Relaxed structures from a DFT study of these cases:
- MoO2Cl2 adsorbed on a full inhibitor layer of dichlorodimethylsilane (bound by SiMe2Cl2 + H* → SiC2H6Cl* + HCl; 3.6 per nm²) on amorphous Al2O3 with 7.2 OH per nm²
- the reaction O-[C2H6ClSi]* + MoO2Cl2 → O-MoO2Cl* + [C2H6ClSi]Cl at a full inhibitor layer of dichlorodimethylsilane (bound by SiMe2Cl2 + H* → SiC2H6Cl* + HCl; 3.6 per nm²) on amorphous Al2O3 with 7.2 OH per nm²
- the reaction O-H* + MoO2Cl2 → O-MoO2Cl* + HCl at a full inhibitor layer of dichlorodimethylsilane (bound by SiMe2Cl2 + H* → SiC2H6Cl* + HCl; 3.6 per nm²) on amorphous Al2O3 with 7.2 OH per nm²
- MoO2Cl2 adsorbed on a full inhibitor layer of dichlorodimethylsilane (bound by SiMe2Cl2 + H* → SiC2H6Cl* + HCl; 3.6 per nm²), less one molecule per cell, on amorphous Al2O3 with 7.2 OH per nm²
- the reaction O-[C2H6ClSi]* + MoO2Cl2 → O-MoOCl2(O[C2H6ClSi])* at a full inhibitor layer of dichlorodimethylsilane (bound by SiMe2Cl2 + H* → SiC2H6Cl* + HCl; 3.6 per nm²), less one molecule per cell, on amorphous Al2O3 with 7.2 OH per nm²
- the reaction O-H* + MoO2Cl2 → O-MoO2Cl* + HCl at a full inhibitor layer of dichlorodimethylsilane (bound by SiMe2Cl2 + H* → SiC2H6Cl* + HCl; 3.6 per nm²), less one molecule per cell, on amorphous Al2O3 with 7.2 OH per nm²

They can include metastable forms and reference structures, such as a clean host or a free molecule. Learned potentials proposed many of the starting structures, and made any amorphous part.

A slab (Al36C8Cl5H33MoO63Si4), relaxed in r2SCAN+rVV10 with the first 52 atoms held:
150
Lattice="10.3634 0 0 -0.0736 10.699 0 0 0 32.5" pbc="T T F"
H 0.559 4.656 6
H 9.607 0.713 6.199
H 5.632 10.403 6.731
O 0.467 5.129 6.829
O 9.748 10.666 6.761
H 9.216 6.821 7.071
O 5.081 10.394 7.52
H 5.85 3.325 7.611
H 1.074 0.032 7.696
O 8.667 6.339 7.703
O 9.895 2.857 7.856
O 7.309 9.059 7.923
O 7.394 1.112 8.008
O 5.21 2.731 8.013
O 2.407 3.369 8.13
Al 9.449 4.684 8.081
Al 1.776 5.05 8.104
O 2.843 6.349 8.106
Al 8.641 10.293 8.097
O 1.708 0.529 8.281
Al 1.059 2.227 8.485
Al 5.694 1.061 8.626
O 7.882 4.029 8.639
O 9.609 8.793 8.656
Al 8.473 2.212 8.85
Al 5.698 9.097 8.78
Al 8.071 7.672 8.858
O 3.776 9.044 9.201
Al 3.864 3.176 9.336
O 0.419 4.942 9.326
O 9.387 0.712 9.424
Al 3.141 7.388 9.432
O 4.031 1.361 9.509
O 6.329 7.542 9.528
Al 2.936 10.63 9.5
O 5.972 10.427 9.972
Al 6.879 4.149 10.114
O 0.801 2.328 10.245
O 5.134 4.168 10.174
Al 10.305 8.272 10.16
O 1.593 7.613 10.329
O 9.011 7.104 10.36
O 7.605 2.534 10.503
O 2.728 4.054 10.619
Al 0.226 0.58 10.739
O 4.096 6.629 10.674
Al 0.954 4.024 10.781
O 1.936 10.629 10.955
O 7.274 5.504 11.122
Al 5.875 6.843 11.183
O 9.971 9.604 11.252
Al 4.009 4.947 11.604
Al 5.867 10.067 11.632
Al 8.891 5.942 11.704
O 10.046 4.547 11.94
Al 8.043 1.845 12.071
Al 1.971 7.257 12.064
O 9.729 1.313 12.222
O 6.384 8.457 12.235
O 6.931 0.527 12.531
O 2.459 5.625 12.544
O 5.241 5.956 12.612
O 0.258 7.435 12.636
O 4.457 10.527 12.657
O 4.433 3.594 12.797
Al 2.556 10.398 12.803
Al 10.094 9.146 12.898
O 2.725 8.516 13.029
O 7.545 3.109 13.138
O 2.289 1.467 13.289
O 8.603 5.958 13.492
O 0.846 10.261 13.553
Al 5.977 3.445 13.741
Al 0.348 1.244 13.769
Al 3.502 2.527 13.847
Al 9.723 4.356 13.811
Al 5.704 0.46 13.881
Al 7.093 8.594 13.953
O 8.829 8.626 13.962
Al 2.247 5.375 14.279
Al 5.129 6.201 14.311
O 0.188 2.897 14.369
Al 9.93 7.05 14.417
O 5.124 1.969 14.475
O 0.559 5.538 14.476
O 3.465 6.59 14.778
O 6.468 7.21 14.803
O 2.816 3.811 14.907
O 6.034 4.774 14.887
Al 2.751 8.26 14.905
O 6.659 10.125 14.902
O 3.184 10.046 14.988
O 9.395 0.884 15.088
Al 7.644 5.65 15.082
O 0.948 8.005 15.185
O 8.65 4.189 15.293
H 2.254 3.417 15.599
Al 9.343 2.619 15.807
O 8.825 6.798 15.878
H 0.675 8.563 15.937
Al 8.049 0.194 15.989
O 2.494 1.553 16.271
O 7.666 1.919 16.502
H 4.686 3.075 16.729
H 9.238 6.62 16.734
O 3.099 8.379 16.742
Mo 2.499 10.586 16.661
O 0.882 10.112 16.818
H 6.078 7.953 17.005
H 4.987 1.41 17.232
H 6.68 5.13 17.176
O 10.125 2.785 17.365
O 8.132 9.989 17.428
C 5.117 2.454 17.509
Cl 0.912 5.498 17.527
Cl 4.143 5.563 17.505
Si 6.901 2.751 17.71
H 8.352 4.801 17.754
C 7.302 4.557 17.867
Si 3.878 7.591 17.961
C 5.63 8.152 17.98
H 5.735 9.215 18.177
H 2.693 2.725 18.302
H 4.593 2.628 18.444
Si 0.451 3.69 18.5
H 6.213 7.603 18.721
H 10.276 0.873 18.777
Cl 3.379 10.638 18.775
H 6.976 4.876 18.86
Cl 9.415 7.727 18.912
Si 8.636 9.685 18.936
C 2.051 3.028 19.122
H 1.917 7.937 19.427
C 10.128 0.059 19.487
Cl 7.405 1.942 19.548
C 2.937 7.575 19.564
H 0.616 10.184 19.55
H 2.569 3.793 19.704
H 1.88 2.162 19.764
H 8.922 4.683 19.885
H 2.878 6.556 19.948
C 9.872 4.177 20.024
H 6.406 10.084 20.05
H 3.426 8.2 20.312
C 7.334 9.565 20.28
H 9.924 0.488 20.469
H 7.103 8.526 20.512
H 9.706 3.298 20.65
H 0.168 4.858 20.572
H 7.745 10.021 21.184

A slab (Al36C8Cl6H34MoO63Si4), relaxed in r2SCAN+rVV10 with the first 52 atoms held:
152
Lattice="10.3634 0 0 -0.0736 10.699 0 0 0 32.5" pbc="T T F"
H 0.559 4.656 6
H 9.607 0.713 6.199
H 5.632 10.403 6.731
O 0.467 5.129 6.829
O 9.748 10.666 6.761
H 9.216 6.821 7.071
O 5.081 10.394 7.52
H 5.85 3.325 7.611
H 1.074 0.032 7.696
O 8.667 6.339 7.703
O 9.895 2.857 7.856
O 7.309 9.059 7.923
O 7.394 1.112 8.008
O 5.21 2.731 8.013
O 2.407 3.369 8.13
Al 9.449 4.684 8.081
Al 1.776 5.05 8.104
O 2.843 6.349 8.106
Al 8.641 10.293 8.097
O 1.708 0.529 8.281
Al 1.059 2.227 8.485
Al 5.694 1.061 8.626
O 7.882 4.029 8.639
O 9.609 8.793 8.656
Al 8.473 2.212 8.85
Al 5.698 9.097 8.78
Al 8.071 7.672 8.858
O 3.776 9.044 9.201
Al 3.864 3.176 9.336
O 0.419 4.942 9.326
O 9.387 0.712 9.424
Al 3.141 7.388 9.432
O 4.031 1.361 9.509
O 6.329 7.542 9.528
Al 2.936 10.63 9.5
O 5.972 10.427 9.972
Al 6.879 4.149 10.114
O 0.801 2.328 10.245
O 5.134 4.168 10.174
Al 10.305 8.272 10.16
O 1.593 7.613 10.329
O 9.011 7.104 10.36
O 7.605 2.534 10.503
O 2.728 4.054 10.619
Al 0.226 0.58 10.739
O 4.096 6.629 10.674
Al 0.954 4.024 10.781
O 1.936 10.629 10.955
O 7.274 5.504 11.122
Al 5.875 6.843 11.183
O 9.971 9.604 11.252
Al 4.009 4.947 11.604
Al 5.881 10.088 11.639
Al 8.883 5.943 11.721
O 10.069 4.552 11.959
Al 7.998 1.787 12.076
Al 1.998 7.294 12.086
O 9.726 1.304 12.232
O 6.382 8.428 12.214
O 4.375 10.507 12.503
O 6.874 0.519 12.578
O 2.483 5.665 12.552
O 5.229 5.974 12.614
O 4.512 3.571 12.746
O 0.289 7.453 12.665
Al 2.529 10.369 12.701
Al 10.095 9.144 12.904
O 2.74 8.529 13.104
O 7.596 3.068 13.163
O 2.283 1.421 13.29
O 8.643 5.988 13.511
O 0.867 10.243 13.557
Al 3.511 2.529 13.715
Al 0.366 1.225 13.755
Al 6.012 3.336 13.76
Al 9.709 4.394 13.812
Al 7.102 8.471 13.901
Al 5.352 0.196 14.024
O 8.84 8.653 13.996
Al 2.275 5.413 14.279
Al 5.165 6.16 14.312
O 0.209 2.888 14.435
Al 9.958 7.054 14.435
O 5.04 1.881 14.451
O 0.581 5.527 14.551
H 1.603 3.342 14.723
O 2.578 3.708 14.675
O 6.621 9.967 14.79
O 6.017 4.709 14.874
O 3.516 6.55 14.884
O 6.504 7.14 14.865
O 3.852 9.955 14.947
Al 2.843 8.315 15.032
O 9.426 0.867 15.072
O 8.627 4.16 15.229
O 1.012 8.043 15.197
Al 7.598 5.608 15.362
Al 8.036 0.017 15.724
Al 9.101 2.553 15.731
O 8.904 6.8 15.918
H 3.852 10.16 15.896
H 0.782 8.31 16.107
O 7.379 1.697 16.17
H 5.266 3.917 16.572
H 4.046 2.668 16.796
H 2.136 3.284 16.78
H 9.351 6.642 16.764
O 3.026 8.426 16.833
H 5.554 10.039 16.855
C 4.959 3.094 17.203
H 4.744 5.919 17.236
O 8.154 9.975 17.243
Si 6.195 1.754 17.315
O 7.407 4.994 17.306
H 5.771 7.345 17.377
O 9.407 2.987 17.479
C 5.392 0.12 17.576
H 1.091 4.442 17.581
H 4.309 0.243 17.658
C 2.016 3.883 17.674
H 2.845 4.582 17.73
C 5.015 6.751 17.891
Cl 0.222 8.591 18.123
Cl 1.609 0.865 18.223
H 4.761 3.479 18.201
O 9.819 5.595 18.249
Si 3.473 7.721 18.218
Mo 8.648 4.384 18.371
H 5.641 10.425 18.537
H 1.529 6.153 18.618
H 7.573 7.235 18.619
Si 8.729 9.408 18.63
H 5.453 6.329 18.796
Si 1.958 2.702 19.089
Cl 7.115 2.134 19.168
C 2.296 6.652 19.194
C 7.709 8.05 19.325
H 6.719 8.413 19.615
H 9.575 0.846 19.665
H 2.905 5.897 19.704
H 4.186 1.924 19.806
Cl 3.885 9.108 19.757
H 1.798 7.242 19.959
C 9.127 10.584 20.002
H 8.194 7.651 20.217
C 3.382 2.508 20.252
Cl 0.359 3.214 20.328
Cl 7.882 4.834 20.506
H 8.325 0.052 20.632
H 3.782 3.472 20.573
H 9.899 10.116 20.618
H 3.038 1.97 21.138

A slab (Al36C6Cl4H28MoO63Si3), relaxed in r2SCAN+rVV10 with the first 52 atoms held:
141
Lattice="10.3634 0 0 -0.0736 10.699 0 0 0 32.5" pbc="T T F"
H 0.559 4.656 6
H 9.607 0.713 6.199
H 5.632 10.403 6.731
O 0.467 5.129 6.829
O 9.748 10.666 6.761
H 9.216 6.821 7.071
O 5.081 10.394 7.52
H 5.85 3.325 7.611
H 1.074 0.032 7.696
O 8.667 6.339 7.703
O 9.895 2.857 7.856
O 7.309 9.059 7.923
O 7.394 1.112 8.008
O 5.21 2.731 8.013
O 2.407 3.369 8.13
Al 9.449 4.684 8.081
Al 1.776 5.05 8.104
O 2.843 6.349 8.106
Al 8.641 10.293 8.097
O 1.708 0.529 8.281
Al 1.059 2.227 8.485
Al 5.694 1.061 8.626
O 7.882 4.029 8.639
O 9.609 8.793 8.656
Al 8.473 2.212 8.85
Al 5.698 9.097 8.78
Al 8.071 7.672 8.858
O 3.776 9.044 9.201
Al 3.864 3.176 9.336
O 0.419 4.942 9.326
O 9.387 0.712 9.424
Al 3.141 7.388 9.432
O 4.031 1.361 9.509
O 6.329 7.542 9.528
Al 2.936 10.63 9.5
O 5.972 10.427 9.972
Al 6.879 4.149 10.114
O 0.801 2.328 10.245
O 5.134 4.168 10.174
Al 10.305 8.272 10.16
O 1.593 7.613 10.329
O 9.011 7.104 10.36
O 7.605 2.534 10.503
O 2.728 4.054 10.619
Al 0.226 0.58 10.739
O 4.096 6.629 10.674
Al 0.954 4.024 10.781
O 1.936 10.629 10.955
O 7.274 5.504 11.122
Al 5.875 6.843 11.183
O 9.971 9.604 11.252
Al 4.009 4.947 11.604
Al 5.873 10.11 11.644
Al 8.889 5.931 11.697
O 10.062 4.554 11.943
Al 8.002 1.793 12.085
Al 2.006 7.279 12.097
O 9.724 1.301 12.203
O 6.377 8.458 12.215
O 4.383 10.543 12.521
O 6.88 0.523 12.6
O 2.493 5.651 12.587
O 5.239 5.958 12.597
O 0.299 7.454 12.682
Al 2.544 10.381 12.7
O 4.49 3.579 12.776
Al 10.096 9.143 12.9
O 2.761 8.53 13.099
O 7.602 3.083 13.178
O 2.291 1.43 13.304
O 8.631 5.949 13.491
O 0.882 10.234 13.544
Al 0.366 1.217 13.715
Al 3.509 2.535 13.769
Al 6.004 3.342 13.769
Al 9.722 4.373 13.804
Al 7.104 8.549 13.903
O 8.85 8.621 13.987
Al 5.378 0.225 14.056
O 0.19 2.882 14.347
Al 2.27 5.401 14.336
Al 5.154 6.166 14.29
O 5.064 1.912 14.482
O 0.564 5.526 14.502
Al 9.99 7.072 14.471
O 2.606 3.701 14.792
O 6.508 7.158 14.759
O 9.376 0.847 14.949
H 1.663 3.338 14.872
O 6.044 4.732 14.866
O 3.532 6.542 14.88
O 3.902 9.983 14.941
O 6.65 10.018 14.87
Al 2.887 8.318 15.001
Al 7.647 5.644 15.051
O 1.059 8.019 15.244
O 8.636 4.167 15.311
Al 9.172 2.521 15.662
Al 8.09 0.03 15.812
O 8.846 6.745 15.89
H 3.93 10.101 15.905
H 0.92 8.084 16.211
O 7.582 1.719 16.406
H 9.18 6.537 16.775
O 3.182 8.426 16.76
H 4.471 1.321 16.89
H 5.404 4.174 17.032
O 10.148 2.649 17.148
O 1.306 5.024 17.156
H 5.927 6.836 17.248
O 8.474 9.807 17.172
H 6.275 8.551 17.403
H 5.341 10.665 17.579
C 5.144 1.017 17.696
Si 6.613 2.13 17.698
C 6.124 3.901 17.802
H 6.986 4.569 17.766
C 5.751 7.718 17.869
H 0.959 0.321 18.015
Mo 0.208 4.125 18.09
Si 3.917 7.905 18.097
H 3.412 5.484 18.189
Cl 0.192 7.867 18.236
O 9.18 5.082 18.301
Si 9.324 9.575 18.526
H 4.599 1.096 18.637
H 5.655 4.039 18.781
H 6.213 7.522 18.838
C 0.337 0.133 18.893
C 3.342 6.328 18.876
H 10.287 1.077 19.234
H 2.323 6.389 19.249
Cl 7.693 1.804 19.438
Cl 3.616 9.323 19.609
H 3.999 6.135 19.729
H 0.913 10.43 19.673
H 8.078 8.028 19.975
C 8.271 9.101 19.975
H 7.316 9.628 19.977
Cl 1.16 3.613 20.079
H 8.795 9.344 20.903

A slab (Al36C6Cl5H29MoO63Si3), relaxed in r2SCAN+rVV10 with the first 52 atoms held:
143
Lattice="10.3634 0 0 -0.0736 10.699 0 0 0 30" pbc="T T F"
H 0.559 4.656 6
H 9.607 0.713 6.199
H 5.632 10.403 6.731
O 0.467 5.129 6.829
O 9.748 10.666 6.761
H 9.216 6.821 7.071
O 5.081 10.394 7.52
H 5.85 3.325 7.611
H 1.074 0.032 7.696
O 8.667 6.339 7.703
O 9.895 2.857 7.856
O 7.309 9.059 7.923
O 7.394 1.112 8.008
O 5.21 2.731 8.013
O 2.407 3.369 8.13
Al 9.449 4.684 8.081
Al 1.776 5.05 8.104
O 2.843 6.349 8.106
Al 8.641 10.293 8.097
O 1.708 0.529 8.281
Al 1.059 2.227 8.485
Al 5.694 1.061 8.626
O 7.882 4.029 8.639
O 9.609 8.793 8.656
Al 8.473 2.212 8.85
Al 5.698 9.097 8.78
Al 8.071 7.672 8.858
O 3.776 9.044 9.201
Al 3.864 3.176 9.336
O 0.419 4.942 9.326
O 9.387 0.712 9.424
Al 3.141 7.388 9.432
O 4.031 1.361 9.509
O 6.329 7.542 9.528
Al 2.936 10.63 9.5
O 5.972 10.427 9.972
Al 6.879 4.149 10.114
O 0.801 2.328 10.245
O 5.134 4.168 10.174
Al 10.305 8.272 10.16
O 1.593 7.613 10.329
O 9.011 7.104 10.36
O 7.605 2.534 10.503
O 2.728 4.054 10.619
Al 0.226 0.58 10.739
O 4.096 6.629 10.674
Al 0.954 4.024 10.781
O 1.936 10.629 10.955
O 7.274 5.504 11.122
Al 5.875 6.843 11.183
O 9.971 9.604 11.252
Al 4.009 4.947 11.604
Al 5.877 10.118 11.641
Al 8.888 5.925 11.701
O 10.069 4.557 11.954
Al 8 1.811 12.093
Al 2 7.286 12.085
O 9.725 1.309 12.206
O 6.373 8.452 12.189
O 4.38 10.538 12.507
O 6.873 0.542 12.588
O 2.478 5.655 12.564
O 5.241 5.967 12.61
O 0.299 7.461 12.686
Al 2.544 10.401 12.697
O 4.48 3.605 12.822
Al 10.095 9.158 12.901
O 2.756 8.533 13.084
O 7.583 3.106 13.173
O 2.293 1.446 13.302
O 8.637 5.951 13.503
O 0.891 10.241 13.538
Al 0.368 1.228 13.726
Al 3.495 2.552 13.811
Al 6.003 3.335 13.823
Al 9.724 4.367 13.826
Al 7.087 8.523 13.863
Al 5.353 0.229 14.043
O 8.832 8.63 13.969
Al 2.269 5.404 14.299
Al 5.155 6.148 14.309
O 0.212 2.892 14.367
Al 9.969 7.07 14.444
O 5.042 1.903 14.503
O 0.569 5.538 14.54
O 2.579 3.724 14.818
O 6.513 7.151 14.774
O 6.607 9.98 14.799
O 9.408 0.844 14.948
H 1.625 3.351 14.872
O 6.038 4.727 14.935
O 3.519 6.554 14.862
O 3.838 10 14.923
Al 2.86 8.335 14.955
Al 7.655 5.637 15.099
O 1.021 8.04 15.226
O 8.652 4.178 15.316
Al 8.063 0.005 15.705
Al 9.194 2.527 15.737
O 8.88 6.758 15.926
H 3.848 10.248 15.863
O 7.571 1.661 16.244
H 0.932 8.075 16.189
H 8.604 7.543 16.427
O 3.044 8.376 16.74
H 6.963 1.957 16.936
O 8.449 9.598 16.951
H 0.426 5.662 17.073
H 6.151 7.486 17.073
O 10.078 2.609 17.229
H 1.89 4.775 17.555
H 5.09 6.147 17.56
H 0.647 0.625 17.704
H 1.197 9.659 17.745
O 3.144 2.232 17.793
C 5.453 7.141 17.836
C 0.914 5.136 17.894
Cl 5.036 10.248 17.91
Si 4.049 8.341 17.978
C 0.548 10.378 18.249
O 5.803 2.47 18.319
Si 10.216 3.7 18.396
Si 9.165 9.783 18.4
H 1.061 5.839 18.715
Cl 8.293 4.466 18.792
H 6.002 7.053 18.777
Mo 4.266 2.511 19.009
H 8.108 1.135 19.187
Cl 9.253 7.872 19.224
H 0.962 10.557 19.245
C 8.242 0.12 19.572
C 3.209 8.265 19.624
H 2.587 7.368 19.68
H 7.183 10.384 19.738
H 1.307 2.322 19.823
Cl 3.944 4.59 19.784
H 2.565 9.125 19.796
C 0.411 2.922 19.989
H 10.008 2.258 20.39
H 3.948 8.219 20.426
H 8.751 0.184 20.536
H 0.636 3.677 20.746
Cl 4.021 1.157 20.796

A slab (Al36C6Cl5H29MoO63Si3), relaxed in r2SCAN+rVV10 with the first 52 atoms held:
143
Lattice="10.3634 0 0 -0.0736 10.699 0 0 0 30" pbc="T T F"
H 0.559 4.656 6
H 9.607 0.713 6.199
H 5.632 10.403 6.731
O 0.467 5.129 6.829
O 9.748 10.666 6.761
H 9.216 6.821 7.071
O 5.081 10.394 7.52
H 5.85 3.325 7.611
H 1.074 0.032 7.696
O 8.667 6.339 7.703
O 9.895 2.857 7.856
O 7.309 9.059 7.923
O 7.394 1.112 8.008
O 5.21 2.731 8.013
O 2.407 3.369 8.13
Al 9.449 4.684 8.081
Al 1.776 5.05 8.104
O 2.843 6.349 8.106
Al 8.641 10.293 8.097
O 1.708 0.529 8.281
Al 1.059 2.227 8.485
Al 5.694 1.061 8.626
O 7.882 4.029 8.639
O 9.609 8.793 8.656
Al 8.473 2.212 8.85
Al 5.698 9.097 8.78
Al 8.071 7.672 8.858
O 3.776 9.044 9.201
Al 3.864 3.176 9.336
O 0.419 4.942 9.326
O 9.387 0.712 9.424
Al 3.141 7.388 9.432
O 4.031 1.361 9.509
O 6.329 7.542 9.528
Al 2.936 10.63 9.5
O 5.972 10.427 9.972
Al 6.879 4.149 10.114
O 0.801 2.328 10.245
O 5.134 4.168 10.174
Al 10.305 8.272 10.16
O 1.593 7.613 10.329
O 9.011 7.104 10.36
O 7.605 2.534 10.503
O 2.728 4.054 10.619
Al 0.226 0.58 10.739
O 4.096 6.629 10.674
Al 0.954 4.024 10.781
O 1.936 10.629 10.955
O 7.274 5.504 11.122
Al 5.875 6.843 11.183
O 9.971 9.604 11.252
Al 4.009 4.947 11.604
Al 5.878 10.12 11.64
Al 8.888 5.927 11.698
O 10.063 4.557 11.946
Al 8.003 1.812 12.092
Al 2.002 7.279 12.089
O 9.723 1.301 12.205
O 6.377 8.456 12.192
O 4.382 10.54 12.505
O 6.875 0.544 12.587
O 2.483 5.652 12.576
O 5.243 5.966 12.609
O 0.298 7.458 12.686
Al 2.545 10.394 12.695
O 4.494 3.597 12.806
Al 10.095 9.151 12.901
O 2.755 8.534 13.084
O 7.597 3.109 13.176
O 2.297 1.436 13.302
O 8.632 5.949 13.5
O 0.889 10.234 13.542
Al 0.369 1.222 13.722
Al 3.504 2.546 13.791
Al 6.009 3.34 13.812
Al 9.714 4.363 13.815
Al 7.091 8.532 13.867
Al 5.357 0.229 14.042
O 8.837 8.627 13.978
O 0.204 2.89 14.341
Al 2.266 5.403 14.321
Al 5.155 6.153 14.308
O 5.054 1.906 14.497
O 0.56 5.526 14.523
Al 9.979 7.059 14.454
O 2.591 3.712 14.797
O 6.513 7.159 14.773
O 6.62 9.996 14.806
H 1.643 3.346 14.869
O 6.045 4.731 14.924
O 3.525 6.555 14.862
O 3.86 9.996 14.923
O 9.417 0.849 14.962
Al 2.872 8.333 14.959
Al 7.657 5.642 15.081
O 1.038 8.011 15.238
O 8.65 4.18 15.33
Al 8.072 0.012 15.719
Al 9.242 2.543 15.737
O 8.874 6.757 15.936
H 3.886 10.228 15.868
H 0.987 7.936 16.203
O 7.633 1.669 16.321
H 8.588 7.567 16.391
O 3.065 8.38 16.739
H 6.994 1.961 16.982
O 8.44 9.587 16.959
H 6.153 7.564 17.067
O 10.244 2.656 17.155
H 0.696 0.559 17.57
Cl 1.551 5.18 17.692
H 5.144 6.23 17.677
H 1.192 9.578 17.677
C 5.494 7.248 17.876
Si 4.047 8.403 17.997
Cl 4.902 10.364 17.959
H 8.713 5.294 18.131
C 0.585 10.341 18.164
Si 0.192 3.689 18.339
Si 9.191 9.818 18.384
O 5.9 2.668 18.634
H 6.074 7.241 18.802
C 9.017 4.563 18.881
H 8.223 3.821 18.992
H 8.324 1.281 19.077
H 1.038 10.559 19.134
Cl 9.218 7.964 19.33
H 1.961 2.319 19.36
C 8.329 0.273 19.499
H 2.572 7.34 19.626
C 3.179 8.25 19.624
H 7.223 10.641 19.622
C 1.078 2.843 19.732
H 9.137 5.079 19.834
H 2.517 9.092 19.82
H 0.425 2.106 20.206
Mo 5.487 2.947 20.246
Cl 4.338 4.863 20.412
H 3.904 8.185 20.438
H 8.797 0.321 20.485
H 1.393 3.56 20.493
Cl 4.322 1.228 21.089
O 6.918 3.091 21.1

A slab (Al36C6Cl5H29MoO63Si3), relaxed in r2SCAN+rVV10 with the first 52 atoms held:
143
Lattice="10.3634 0 0 -0.0736 10.699 0 0 0 30" pbc="T T F"
H 0.559 4.656 6
H 9.607 0.713 6.199
H 5.632 10.403 6.731
O 0.467 5.129 6.829
O 9.748 10.666 6.761
H 9.216 6.821 7.071
O 5.081 10.394 7.52
H 5.85 3.325 7.611
H 1.074 0.032 7.696
O 8.667 6.339 7.703
O 9.895 2.857 7.856
O 7.309 9.059 7.923
O 7.394 1.112 8.008
O 5.21 2.731 8.013
O 2.407 3.369 8.13
Al 9.449 4.684 8.081
Al 1.776 5.05 8.104
O 2.843 6.349 8.106
Al 8.641 10.293 8.097
O 1.708 0.529 8.281
Al 1.059 2.227 8.485
Al 5.694 1.061 8.626
O 7.882 4.029 8.639
O 9.609 8.793 8.656
Al 8.473 2.212 8.85
Al 5.698 9.097 8.78
Al 8.071 7.672 8.858
O 3.776 9.044 9.201
Al 3.864 3.176 9.336
O 0.419 4.942 9.326
O 9.387 0.712 9.424
Al 3.141 7.388 9.432
O 4.031 1.361 9.509
O 6.329 7.542 9.528
Al 2.936 10.63 9.5
O 5.972 10.427 9.972
Al 6.879 4.149 10.114
O 0.801 2.328 10.245
O 5.134 4.168 10.174
Al 10.305 8.272 10.16
O 1.593 7.613 10.329
O 9.011 7.104 10.36
O 7.605 2.534 10.503
O 2.728 4.054 10.619
Al 0.226 0.58 10.739
O 4.096 6.629 10.674
Al 0.954 4.024 10.781
O 1.936 10.629 10.955
O 7.274 5.504 11.122
Al 5.875 6.843 11.183
O 9.971 9.604 11.252
Al 4.009 4.947 11.604
Al 5.878 10.119 11.641
Al 8.888 5.926 11.701
O 10.068 4.555 11.953
Al 8.001 1.812 12.093
Al 1.999 7.284 12.084
O 9.725 1.309 12.207
O 6.372 8.452 12.189
O 4.38 10.539 12.505
O 6.872 0.544 12.588
O 2.477 5.654 12.563
O 5.241 5.966 12.609
O 0.297 7.459 12.683
Al 2.545 10.4 12.697
O 4.482 3.604 12.823
Al 10.096 9.156 12.901
O 2.754 8.532 13.081
O 7.586 3.107 13.175
O 2.293 1.446 13.303
O 8.635 5.951 13.503
O 0.89 10.24 13.537
Al 0.368 1.226 13.727
Al 3.495 2.552 13.812
Al 6.005 3.334 13.824
Al 9.719 4.364 13.825
Al 7.087 8.523 13.862
Al 5.352 0.228 14.042
O 8.832 8.63 13.968
Al 2.267 5.404 14.297
Al 5.155 6.147 14.308
O 0.208 2.89 14.369
Al 9.968 7.068 14.443
O 5.043 1.902 14.504
O 0.567 5.537 14.537
O 2.579 3.725 14.817
O 6.512 7.152 14.774
O 6.607 9.98 14.797
H 1.626 3.352 14.875
O 6.038 4.727 14.934
O 3.519 6.552 14.86
O 3.838 9.998 14.919
O 9.41 0.841 14.952
Al 2.86 8.333 14.952
Al 7.654 5.637 15.102
O 1.021 8.038 15.224
O 8.648 4.177 15.316
Al 8.061 0.005 15.706
Al 9.192 2.526 15.738
O 8.879 6.761 15.926
H 3.848 10.246 15.859
O 7.566 1.662 16.236
H 0.931 8.076 16.186
H 8.603 7.547 16.423
O 3.044 8.373 16.737
H 6.956 1.96 16.926
O 8.441 9.597 16.955
H 0.419 5.659 17.055
H 6.166 7.534 17.07
O 10.064 2.612 17.238
H 5.132 6.172 17.549
H 1.874 4.781 17.576
H 0.631 0.632 17.726
O 3.119 2.261 17.796
C 5.474 7.173 17.831
H 1.18 9.666 17.754
C 0.892 5.145 17.893
Cl 5.012 10.268 17.908
Si 4.049 8.348 17.975
O 5.789 2.479 18.301
C 0.532 10.381 18.264
Si 10.186 3.716 18.395
Si 9.149 9.787 18.408
H 1.023 5.86 18.706
Cl 8.257 4.485 18.756
H 6.022 7.09 18.772
Mo 4.255 2.53 19.001
H 8.094 1.143 19.177
Cl 9.233 7.88 19.24
H 0.946 10.552 19.262
C 8.22 0.13 19.568
C 3.207 8.259 19.618
H 2.567 7.374 19.66
H 7.158 10.399 19.729
Cl 3.954 4.614 19.769
H 2.58 9.13 19.804
H 1.26 2.367 19.875
C 0.357 2.966 20.009
H 9.949 2.31 20.413
H 3.945 8.187 20.419
H 8.724 0.197 20.535
H 0.562 3.744 20.748
Cl 4.007 1.187 20.797
